Relaxed structures from a DFT study of atomic H adsorbed on hydroxylated wurtzite ZnO(10-10), with 3.0 terminal OH, 3.0 bridging OH and 3.0 H2O per nm²

They can include metastable forms and reference structures, such as a clean host or a free molecule. Learned potentials proposed many of the starting structures, and made any amorphous part.

A slab (H33O80Zn64, net moment 1 μB), relaxed in r2SCAN+rVV10 with the first 88 atoms held:
177
Lattice="12.9027 0 0 0 10.3924 0 0 0 31" pbc="T T F"
H 1.854 4.167 5.003
H 8.318 4.17 5.008
H 1.847 9.373 5
H 8.319 9.37 5.009
H 6.069 4.037 5.57
H 12.515 4.037 5.569
H 6.075 9.238 5.571
H 12.517 9.236 5.568
O 1.286 4.003 5.761
O 5.088 4.026 5.765
O 7.744 4.007 5.762
O 11.533 4.026 5.764
O 1.282 9.206 5.76
O 5.092 9.226 5.764
O 7.747 9.205 5.763
O 11.533 9.224 5.76
H 4.942 3.122 6.176
H 11.389 3.121 6.174
H 4.946 8.321 6.171
H 11.388 8.32 6.169
H 1.544 2.453 6.562
H 7.999 2.456 6.565
H 1.546 7.647 6.561
H 8.002 7.651 6.565
O 4.84 1.925 7.349
O 11.291 1.925 7.347
Zn 1.596 5.087 7.326
Zn 8.048 5.091 7.327
O 4.841 7.121 7.347
O 11.292 7.121 7.347
Zn 1.595 10.286 7.326
Zn 8.048 10.287 7.33
Zn 4.858 0.016 7.388
Zn 11.307 0.016 7.384
O 1.598 1.899 7.387
O 8.049 1.902 7.389
Zn 4.857 5.213 7.388
Zn 11.308 5.212 7.388
O 1.599 7.095 7.386
O 8.051 7.097 7.39
Zn 3.285 2.573 8.286
Zn 6.37 2.577 8.334
Zn 9.738 2.574 8.288
Zn 12.822 2.575 8.333
O 3.223 4.545 8.29
O 9.675 4.546 8.292
Zn 3.287 7.769 8.285
Zn 6.372 7.772 8.333
Zn 9.739 7.77 8.288
Zn 12.823 7.772 8.332
O 3.223 9.742 8.289
O 9.676 9.742 8.292
O 0.008 4.541 8.365
O 6.46 4.542 8.366
O 0.007 9.737 8.365
O 6.46 9.737 8.367
O 3.217 1.942 10.145
O 9.669 1.943 10.146
O 3.217 7.139 10.144
O 9.669 7.139 10.147
O 0 1.941 10.18
O 6.451 1.942 10.181
Zn 0.002 5.164 10.217
Zn 3.221 5.161 10.169
Zn 6.453 5.164 10.218
Zn 9.673 5.161 10.171
O 0 7.138 10.18
O 6.451 7.138 10.181
Zn 0.001 10.359 10.217
Zn 3.221 10.357 10.169
Zn 6.452 10.36 10.218
Zn 9.673 10.357 10.171
Zn 1.617 2.58 11.08
Zn 4.825 2.575 11.082
Zn 8.068 2.58 11.08
Zn 11.278 2.576 11.082
O 1.624 4.546 11.136
O 4.824 4.545 11.131
O 8.075 4.546 11.136
O 11.277 4.545 11.132
Zn 1.617 7.777 11.079
Zn 4.826 7.771 11.081
Zn 8.068 7.777 11.08
Zn 11.279 7.772 11.082
O 1.623 9.742 11.136
O 4.824 9.74 11.131
O 8.075 9.743 11.136
O 11.276 9.74 11.132
Zn 1.603 0.004 12.969
Zn 4.849 0.003 12.963
Zn 8.065 0.001 12.975
O 1.607 1.973 12.975
O 4.852 1.972 12.976
O 8.045 1.97 12.97
O 11.289 1.962 12.97
Zn 1.603 5.196 12.978
Zn 4.848 5.194 12.97
Zn 8.067 5.198 12.979
Zn 11.288 5.189 12.974
O 1.596 7.166 12.965
O 4.848 7.167 12.97
O 8.054 7.168 12.965
O 11.29 7.162 12.968
Zn 11.283 10.383 12.974
Zn 3.231 2.615 13.86
Zn 6.455 2.617 13.916
Zn 9.666 2.598 13.878
Zn 12.891 2.593 13.899
O 0.001 4.567 13.94
O 3.224 4.581 13.918
O 9.673 4.57 13.923
Zn 3.218 7.789 13.852
Zn 6.458 7.786 13.907
Zn 9.671 7.795 13.879
Zn 12.894 7.794 13.9
O 0.005 9.773 13.94
O 3.229 9.765 13.91
O 9.668 9.769 13.931
O 6.456 4.589 13.951
O 6.446 9.768 13.951
Zn 3.22 0.063 15.689
Zn 6.479 0.076 15.74
O 9.663 1.986 15.747
Zn 3.322 5.234 15.738
O 3.224 7.214 15.738
O 9.664 7.19 15.747
Zn 9.76 0.022 15.761
Zn 12.802 0.011 15.774
O 3.232 2.003 15.755
O 6.45 2.018 15.83
O 12.899 1.984 15.816
Zn 6.398 5.224 15.794
Zn 9.756 5.223 15.751
Zn 12.808 5.23 15.77
O 6.455 7.217 15.821
O 12.885 7.199 15.8
Zn 1.613 2.617 16.642
Zn 4.83 2.695 16.739
Zn 11.261 2.675 16.704
O 1.623 4.596 16.697
O 8.075 4.569 16.728
Zn 1.606 7.699 16.739
Zn 4.825 7.775 16.702
Zn 11.261 7.863 16.715
O 1.627 9.739 16.715
O 4.83 9.78 16.738
O 8.061 9.759 16.747
Zn 8.093 2.567 16.779
O 4.839 4.615 16.778
O 11.286 4.583 16.765
Zn 8.092 7.737 16.782
O 11.284 9.776 16.78
H 1.672 5.135 17.529
H 8.13 5.125 17.549
H 1.636 10.188 17.578
H 4.78 10.323 17.559
H 8.124 10.308 17.569
H 11.202 0.584 17.924
H 11.187 5.771 17.925
H 4.719 5.781 17.957
O 11.07 1.488 18.346
O 4.445 1.567 18.349
O 8.404 1.506 18.372
O 1.996 1.659 18.397
O 1.934 6.696 18.36
O 4.572 6.686 18.378
O 8.384 6.677 18.37
O 11.053 6.673 18.352
H 10.088 1.509 18.533
H 3.084 1.642 18.505
H 3.584 6.707 18.556
H 10.075 6.692 18.553
H 1.319 6.849 19.082
H 7.803 6.849 19.115
H 4.915 1.807 19.152
H 7.936 1.751 19.174
H 1.576 1.962 19.207

A slab (H33O80Zn64, net moment 1 μB), relaxed in r2SCAN+rVV10 with the first 88 atoms held:
177
Lattice="12.9027 0 0 0 10.3924 0 0 0 31" pbc="T T F"
H 1.854 4.167 5.003
H 8.318 4.17 5.008
H 1.847 9.373 5
H 8.319 9.37 5.009
H 6.069 4.037 5.57
H 12.515 4.037 5.569
H 6.075 9.238 5.571
H 12.517 9.236 5.568
O 1.286 4.003 5.761
O 5.088 4.026 5.765
O 7.744 4.007 5.762
O 11.533 4.026 5.764
O 1.282 9.206 5.76
O 5.092 9.226 5.764
O 7.747 9.205 5.763
O 11.533 9.224 5.76
H 4.942 3.122 6.176
H 11.389 3.121 6.174
H 4.946 8.321 6.171
H 11.388 8.32 6.169
H 1.544 2.453 6.562
H 7.999 2.456 6.565
H 1.546 7.647 6.561
H 8.002 7.651 6.565
O 4.84 1.925 7.349
O 11.291 1.925 7.347
Zn 1.596 5.087 7.326
Zn 8.048 5.091 7.327
O 4.841 7.121 7.347
O 11.292 7.121 7.347
Zn 1.595 10.286 7.326
Zn 8.048 10.287 7.33
Zn 4.858 0.016 7.388
Zn 11.307 0.016 7.384
O 1.598 1.899 7.387
O 8.049 1.902 7.389
Zn 4.857 5.213 7.388
Zn 11.308 5.212 7.388
O 1.599 7.095 7.386
O 8.051 7.097 7.39
Zn 3.285 2.573 8.286
Zn 6.37 2.577 8.334
Zn 9.738 2.574 8.288
Zn 12.822 2.575 8.333
O 3.223 4.545 8.29
O 9.675 4.546 8.292
Zn 3.287 7.769 8.285
Zn 6.372 7.772 8.333
Zn 9.739 7.77 8.288
Zn 12.823 7.772 8.332
O 3.223 9.742 8.289
O 9.676 9.742 8.292
O 0.008 4.541 8.365
O 6.46 4.542 8.366
O 0.007 9.737 8.365
O 6.46 9.737 8.367
O 3.217 1.942 10.145
O 9.669 1.943 10.146
O 3.217 7.139 10.144
O 9.669 7.139 10.147
O 0 1.941 10.18
O 6.451 1.942 10.181
Zn 0.002 5.164 10.217
Zn 3.221 5.161 10.169
Zn 6.453 5.164 10.218
Zn 9.673 5.161 10.171
O 0 7.138 10.18
O 6.451 7.138 10.181
Zn 0.001 10.359 10.217
Zn 3.221 10.357 10.169
Zn 6.452 10.36 10.218
Zn 9.673 10.357 10.171
Zn 1.617 2.58 11.08
Zn 4.825 2.575 11.082
Zn 8.068 2.58 11.08
Zn 11.278 2.576 11.082
O 1.624 4.546 11.136
O 4.824 4.545 11.131
O 8.075 4.546 11.136
O 11.277 4.545 11.132
Zn 1.617 7.777 11.079
Zn 4.826 7.771 11.081
Zn 8.068 7.777 11.08
Zn 11.279 7.772 11.082
O 1.623 9.742 11.136
O 4.824 9.74 11.131
O 8.075 9.743 11.136
O 11.276 9.74 11.132
Zn 1.615 0 12.974
Zn 8.05 0 12.971
Zn 11.296 0.006 12.962
O 1.596 1.969 12.97
O 4.838 1.963 12.97
O 8.053 1.969 12.972
O 11.298 1.975 12.979
Zn 1.616 5.198 12.978
Zn 4.838 5.189 12.974
Zn 8.052 5.195 12.978
Zn 11.296 5.192 12.972
O 1.603 7.168 12.964
O 4.839 7.162 12.968
O 8.045 7.166 12.965
O 11.297 7.165 12.972
Zn 4.835 10.382 12.975
Zn 0.007 2.615 13.907
Zn 3.218 2.597 13.879
Zn 6.442 2.595 13.907
Zn 9.668 2.613 13.861
O 0.004 4.586 13.95
O 3.221 4.569 13.922
O 6.452 4.57 13.942
O 9.673 4.58 13.92
Zn 0.006 7.788 13.899
Zn 3.221 7.794 13.878
Zn 6.442 7.79 13.909
Zn 9.664 7.789 13.852
O 3.216 9.769 13.929
O 6.455 9.769 13.944
O 9.681 9.765 13.912
O 12.896 9.77 13.948
Zn 0.032 0.07 15.737
Zn 9.652 0.06 15.691
O 3.207 1.987 15.749
Zn 9.745 5.235 15.74
O 3.214 7.19 15.746
O 9.656 7.215 15.739
Zn 3.312 0.022 15.759
Zn 6.356 0.015 15.781
O 6.446 1.987 15.811
O 9.674 1.999 15.757
O 12.897 2.012 15.832
Zn 3.308 5.223 15.751
Zn 6.364 5.222 15.779
Zn 12.853 5.232 15.787
O 0.008 7.222 15.815
O 6.438 7.195 15.808
Zn 11.269 2.726 16.648
Zn 8.053 2.579 16.726
Zn 4.813 2.671 16.704
O 1.62 4.57 16.726
O 8.071 4.576 16.709
Zn 11.269 7.748 16.683
Zn 4.813 7.861 16.716
O 1.608 9.76 16.748
O 8.075 9.752 16.725
O 11.279 9.764 16.738
Zn 1.641 2.571 16.78
O 4.832 4.58 16.765
O 11.285 4.633 16.768
Zn 1.645 7.74 16.781
Zn 8.049 7.724 16.762
O 4.831 9.775 16.778
H 1.675 5.128 17.547
H 8.117 5.117 17.538
H 11.253 10.221 17.595
H 1.669 10.313 17.569
H 8.107 10.28 17.555
H 4.741 0.577 17.923
H 4.734 5.768 17.925
H 11.162 5.789 17.968
O 4.607 1.481 18.345
O 1.928 1.5 18.37
O 8.428 1.557 18.36
O 10.894 1.687 18.42
O 1.926 6.676 18.369
O 4.599 6.671 18.351
O 8.392 6.699 18.366
O 11.015 6.695 18.382
H 3.627 1.503 18.531
H 9.825 1.654 18.52
H 3.622 6.69 18.554
H 10.022 6.716 18.555
H 7.88 1.742 19.127
H 1.343 6.849 19.112
H 7.793 6.856 19.101
H 1.463 1.745 19.173
H 11.249 2.082 19.222

A slab (H32O80Zn64), relaxed in r2SCAN+rVV10 with the first 88 atoms held:
176
Lattice="12.9027 0 0 0 10.3924 0 0 0 31" pbc="T T F"
H 1.854 4.167 5.003
H 8.318 4.17 5.008
H 1.847 9.373 5
H 8.319 9.37 5.009
H 6.069 4.037 5.57
H 12.515 4.037 5.569
H 6.075 9.238 5.571
H 12.517 9.236 5.568
O 1.286 4.003 5.761
O 5.088 4.026 5.765
O 7.744 4.007 5.762
O 11.533 4.026 5.764
O 1.282 9.206 5.76
O 5.092 9.226 5.764
O 7.747 9.205 5.763
O 11.533 9.224 5.76
H 4.942 3.122 6.176
H 11.389 3.121 6.174
H 4.946 8.321 6.171
H 11.388 8.32 6.169
H 1.544 2.453 6.562
H 7.999 2.456 6.565
H 1.546 7.647 6.561
H 8.002 7.651 6.565
O 4.84 1.925 7.349
O 11.291 1.925 7.347
Zn 1.596 5.087 7.326
Zn 8.048 5.091 7.327
O 4.841 7.121 7.347
O 11.292 7.121 7.347
Zn 1.595 10.286 7.326
Zn 8.048 10.287 7.33
Zn 4.858 0.016 7.388
Zn 11.307 0.016 7.384
O 1.598 1.899 7.387
O 8.049 1.902 7.389
Zn 4.857 5.213 7.388
Zn 11.308 5.212 7.388
O 1.599 7.095 7.386
O 8.051 7.097 7.39
Zn 3.285 2.573 8.286
Zn 6.37 2.577 8.334
Zn 9.738 2.574 8.288
Zn 12.822 2.575 8.333
O 3.223 4.545 8.29
O 9.675 4.546 8.292
Zn 3.287 7.769 8.285
Zn 6.372 7.772 8.333
Zn 9.739 7.77 8.288
Zn 12.823 7.772 8.332
O 3.223 9.742 8.289
O 9.676 9.742 8.292
O 0.008 4.541 8.365
O 6.46 4.542 8.366
O 0.007 9.737 8.365
O 6.46 9.737 8.367
O 3.217 1.942 10.145
O 9.669 1.943 10.146
O 3.217 7.139 10.144
O 9.669 7.139 10.147
O 0 1.941 10.18
O 6.451 1.942 10.181
Zn 0.002 5.164 10.217
Zn 3.221 5.161 10.169
Zn 6.453 5.164 10.218
Zn 9.673 5.161 10.171
O 0 7.138 10.18
O 6.451 7.138 10.181
Zn 0.001 10.359 10.217
Zn 3.221 10.357 10.169
Zn 6.452 10.36 10.218
Zn 9.673 10.357 10.171
Zn 1.617 2.58 11.08
Zn 4.825 2.575 11.082
Zn 8.068 2.58 11.08
Zn 11.278 2.576 11.082
O 1.624 4.546 11.136
O 4.824 4.545 11.131
O 8.075 4.546 11.136
O 11.277 4.545 11.132
Zn 1.617 7.777 11.079
Zn 4.826 7.771 11.081
Zn 8.068 7.777 11.08
Zn 11.279 7.772 11.082
O 1.623 9.742 11.136
O 4.824 9.74 11.131
O 8.075 9.743 11.136
O 11.276 9.74 11.132
O 1.595 1.963 12.953
O 4.844 1.956 12.958
O 8.051 1.964 12.953
O 11.291 1.959 12.955
Zn 1.611 5.191 12.988
Zn 4.842 5.185 12.984
Zn 8.059 5.192 12.988
Zn 11.291 5.186 12.983
O 1.6 7.159 12.951
O 4.843 7.157 12.958
O 8.049 7.16 12.952
O 11.294 7.157 12.956
Zn 1.606 10.385 12.989
Zn 4.841 10.372 12.991
Zn 8.06 10.386 12.99
Zn 11.291 10.379 12.983
Zn 3.217 2.571 13.873
Zn 6.451 2.572 13.916
Zn 9.668 2.586 13.875
Zn 12.896 2.583 13.908
O 3.222 4.543 13.895
O 6.455 4.55 13.921
O 0.002 4.559 13.925
O 9.673 4.558 13.903
Zn -0.001 7.776 13.913
Zn 3.218 7.79 13.876
Zn 6.449 7.79 13.916
Zn 9.667 7.78 13.875
O 0 9.753 13.927
O 3.214 9.76 13.903
O 6.46 9.765 13.931
O 9.675 9.752 13.904
O 3.209 1.953 15.734
O 9.66 1.962 15.724
Zn 3.298 5.191 15.733
Zn 9.752 5.195 15.748
O 3.203 7.148 15.716
O 9.665 7.158 15.724
Zn 9.75 10.389 15.748
O 6.444 1.968 15.807
O 12.889 1.961 15.785
Zn 6.394 5.193 15.774
Zn 12.831 5.194 15.781
O 6.458 7.157 15.785
O 12.895 7.164 15.792
Zn 3.313 10.376 15.771
Zn 6.369 10.379 15.812
Zn 12.832 10.379 15.784
Zn 1.605 2.513 16.733
Zn 4.811 2.63 16.652
Zn 11.262 2.637 16.695
O 1.617 4.516 16.682
O 8.074 4.516 16.694
O 11.285 4.545 16.735
O 4.838 4.56 16.716
Zn 4.817 7.83 16.689
Zn 11.265 7.834 16.699
O 1.61 9.707 16.697
O 4.829 9.714 16.695
O 8.078 9.715 16.696
O 11.282 9.743 16.739
Zn 8.076 2.51 16.765
Zn 1.624 7.698 16.755
Zn 8.072 7.709 16.756
H 1.666 5.076 17.504
H 8.123 5.076 17.515
H 1.676 10.241 17.524
H 8.129 10.262 17.522
H 11.191 0.545 17.903
H 4.725 5.732 17.857
H 11.183 5.743 17.91
O 8.404 1.442 18.336
O 11.055 1.449 18.321
O 1.922 1.473 18.338
O 1.919 6.605 18.32
O 4.59 6.624 18.306
O 8.382 6.627 18.325
O 11.038 6.645 18.323
H 10.074 1.466 18.521
H 3.612 6.645 18.503
H 10.055 6.658 18.515
H 3.401 1.835 18.614
O 4.371 2.175 18.595
H 1.3 1.603 19.059
H 7.835 1.591 19.094
H 4.362 3.011 19.074
H 1.335 6.769 19.066
H 7.808 6.797 19.075
